Relaxed structures: Pmmn TaNi3(001) on Pmmn CuTe(001)

3 cells of TaNi3(001) on 5 of CuTe(001), with [010] along [110]; the film is strained by +1.6% and −1.3% in the plane and +0.1% along its normal. The learned potential PET-MAD placed the film on the substrate, for up to three pairs of terminations. DFT then relaxed up to 6 Å on each side of the interface, with the rest of the substrate held and the rest of the film rigid, and the same atoms of each slab alone.

The interface (20 Cu, 54 Ni, 18 Ta and 20 Te atoms), relaxed in r2SCAN+rVV10:
112
Lattice="3.1949 3.9844 0 -9.5846 7.9688 0 0 0 38.4" pbc="T T F"
Te -1.6 3.971 6.855
Te 1.595 3.971 6.855
Te -7.99 7.956 6.855
Te -4.795 7.956 6.855
Te -1.6 7.956 6.855
Cu -1.596 1.978 8.518
Cu -4.791 5.963 8.518
Cu -1.596 5.963 8.518
Cu -7.986 9.947 8.518
Cu -4.791 9.947 8.518
Cu -3.189 3.976 9.037
Cu 0.006 3.976 9.037
Cu -6.384 7.96 9.037
Cu -3.189 7.96 9.037
Cu -6.384 11.945 9.037
Te -0.003 1.985 10.69
Te -6.393 5.969 10.69
Te -3.198 5.969 10.69
Te -0.003 5.969 10.69
Te -6.393 9.953 10.69
Te 1.549 4.074 13.554
Te -8.001 7.867 13.706
Te -1.571 4.202 13.774
Te -4.715 4.106 13.91
Te -4.826 7.975 14.086
Cu 1.656 2.067 15.089
Cu -1.66 2.096 15.165
Cu -1.264 6.088 15.483
Cu -4.597 5.986 15.628
Cu -5.168 10.004 15.56
Cu -0.102 0.129 15.666
Cu 0.159 4.046 15.865
Cu -2.995 7.939 16
Cu -6.81 8.062 16.044
Cu -2.934 4.14 16.093
Te 0.038 1.987 17.323
Te -6.502 5.98 17.492
Te 0.205 6.058 17.705
Te -3.121 6.152 17.93
Te -6.465 9.827 18.196
Ni 0.381 1.715 19.745
Ni 1.995 3.689 19.717
Ni -2.865 4.328 19.68
Ni -1.287 6.388 19.689
Ni -6.042 7.06 19.74
Ni -4.476 9.105 19.687
Ni -0.441 4.038 20.378
Ni -3.639 6.719 20.355
Ta -2.015 2.024 20.518
Ni -6.854 9.311 20.548
Ta -5.269 4.753 20.552
Ta -8.445 7.379 20.615
Ta 1.138 2.762 21.921
Ta -2.031 5.338 21.875
Ta -5.195 8.023 21.922
Ni -3.639 3.369 21.967
Ni -6.826 6.049 22.048
Ni -0.446 0.754 22.051
Ni -1.26 3.045 22.747
Ni 0.361 5.074 22.748
Ni -4.422 5.688 22.723
Ni -2.808 7.694 22.725
Ni -7.627 8.373 22.763
Ni -6.029 10.372 22.753
Ni 0.364 1.74 24.18
Ni 1.955 3.727 24.18
Ni -2.833 4.384 24.158
Ni -1.247 6.368 24.157
Ni -6.017 7.04 24.175
Ni -4.43 9.032 24.177
Ni -0.438 4.054 24.887
Ni -3.633 6.71 24.887
Ni -6.828 9.366 24.887
Ta -2.035 2.062 25.025
Ta -5.23 4.719 25.025
Ta -8.425 7.375 25.025
Ta 1.161 2.727 26.387
Ta -2.034 5.383 26.387
Ta -5.229 8.039 26.387
Ni -0.438 0.734 26.524
Ni -3.633 3.39 26.524
Ni -6.828 6.046 26.524
Ni -1.244 3.051 27.228
Ni 0.369 5.058 27.229
Ni -4.438 5.707 27.228
Ni -2.826 7.714 27.229
Ni -7.633 8.363 27.228
Ni -6.021 10.37 27.229
Ni 0.371 1.742 28.662
Ni 1.949 3.711 28.662
Ni -2.824 4.398 28.662
Ni -1.246 6.367 28.662
Ni -6.018 7.055 28.662
Ni -4.441 9.023 28.662
Ni -0.438 4.055 29.337
Ni -3.633 6.712 29.337
Ni -6.828 9.368 29.337
Ta -2.035 2.064 29.52
Ta -5.23 4.72 29.52
Ta -8.425 7.377 29.52
Ta 1.161 2.727 30.852
Ta -2.034 5.384 30.852
Ta -5.229 8.04 30.852
Ni -0.438 0.735 31.005
Ni -3.633 3.391 31.005
Ni -6.828 6.047 31.005
Ni -1.248 3.045 31.653
Ni 0.374 5.067 31.652
Ni -4.443 5.701 31.653
Ni -2.821 7.723 31.652
Ni -7.638 8.357 31.653
Ni -6.016 10.38 31.652

The strained slab of Pmmn TaNi3(001) alone (54 Ni and 18 Ta atoms), relaxed in r2SCAN+rVV10:
72
Lattice="3.1949 3.9844 0 -9.5846 7.9688 0 0 0 25.6" pbc="T T F"
Ni 0.343 1.775 6.832
Ni 1.928 3.752 6.832
Ni -2.852 4.431 6.832
Ni -1.267 6.409 6.832
Ni -6.047 7.088 6.832
Ni -4.462 9.065 6.832
Ni -0.462 4.092 7.439
Ni -3.657 6.748 7.439
Ni -6.852 9.404 7.44
Ta -2.059 2.099 7.663
Ta -5.255 4.756 7.663
Ta -8.449 7.412 7.663
Ta 1.135 2.764 8.945
Ta -2.06 5.42 8.945
Ta -5.255 8.076 8.945
Ni -0.463 0.771 9.164
Ni -3.657 3.428 9.164
Ni -6.852 6.084 9.164
Ni -1.266 3.088 9.84
Ni 0.342 5.096 9.841
Ni -4.461 5.744 9.84
Ni -2.853 7.752 9.841
Ni -7.656 8.4 9.84
Ni -6.048 10.408 9.841
Ni 0.347 1.775 11.267
Ni 1.922 3.752 11.267
Ni -2.848 4.432 11.266
Ni -1.273 6.408 11.266
Ni -6.043 7.088 11.267
Ni -4.468 9.064 11.267
Ni -0.463 4.091 11.981
Ni -3.658 6.747 11.981
Ni -6.853 9.403 11.981
Ta -2.06 2.1 12.119
Ta -5.255 4.756 12.119
Ta -8.45 7.412 12.119
Ta 1.135 2.764 13.481
Ta -2.06 5.42 13.481
Ta -5.254 8.076 13.481
Ni -0.463 0.771 13.619
Ni -3.658 3.428 13.619
Ni -6.853 6.084 13.619
Ni -1.269 3.088 14.322
Ni 0.344 5.095 14.323
Ni -4.463 5.744 14.322
Ni -2.851 7.752 14.323
Ni -7.658 8.401 14.322
Ni -6.046 10.408 14.323
Ni 0.346 1.78 15.756
Ni 1.924 3.748 15.756
Ni -2.849 4.436 15.756
Ni -1.271 6.404 15.756
Ni -6.043 7.092 15.756
Ni -4.466 9.06 15.756
Ni -0.463 4.093 16.431
Ni -3.658 6.749 16.431
Ni -6.853 9.405 16.431
Ta -2.061 2.102 16.615
Ta -5.255 4.758 16.615
Ta -8.45 7.414 16.615
Ta 1.136 2.765 17.947
Ta -2.059 5.421 17.947
Ta -5.254 8.077 17.947
Ni -0.463 0.772 18.099
Ni -3.658 3.428 18.099
Ni -6.853 6.085 18.099
Ni -1.273 3.082 18.747
Ni 0.349 5.104 18.746
Ni -4.468 5.738 18.747
Ni -2.846 7.761 18.746
Ni -7.663 8.395 18.747
Ni -6.041 10.417 18.746
